Relaxed crystal structures

KCdAs (P-6m2), relaxed in r2SCAN:
{"group": "P-6m2", "cell": {"a": 4.519, "c": 5.163}, "sites": [["K", "1a", 0, 0, 0], ["Cd", "1d", "1/3", "2/3", 0.5], ["As", "1f", "2/3", "1/3", 0.5]]}

KAg2As (I41/amd), relaxed in r2SCAN:
{"group": "I4_1/amd", "origin": 2, "cell": {"a": 5.579, "c": 16.391}, "sites": [["K", "4b", 0, 0.25, 0.375], ["Ag", "8c", 0, 0, 0], ["As", "4a", 0, 0.75, 0.125]]}

K3Ag3As2 (R-3m), relaxed in r2SCAN:
{"group": "R-3m", "cell": {"a": 5.975, "c": 21.445}, "sites": [["K", "3b", 0, 0, 0.5], ["K", "6c", 0, 0, 0.0914], ["Ag", "9e", 0.5, 0, 0], ["As", "6c", 0, 0, 0.2454]]}

KCaAs (P63/mmc), relaxed in r2SCAN:
{"group": "P6_3/mmc", "cell": {"a": 5.299, "c": 6.663}, "sites": [["K", "2a", 0, 0, 0], ["Ca", "2c", "1/3", "2/3", 0.25], ["As", "2d", "1/3", "2/3", 0.75]]}

KCaAs (P-6m2), relaxed in r2SCAN:
{"group": "P-6m2", "cell": {"a": 4.899, "c": 5.271}, "sites": [["K", "1a", 0, 0, 0], ["Ca", "1d", "1/3", "2/3", 0.5], ["As", "1f", "2/3", "1/3", 0.5]]}
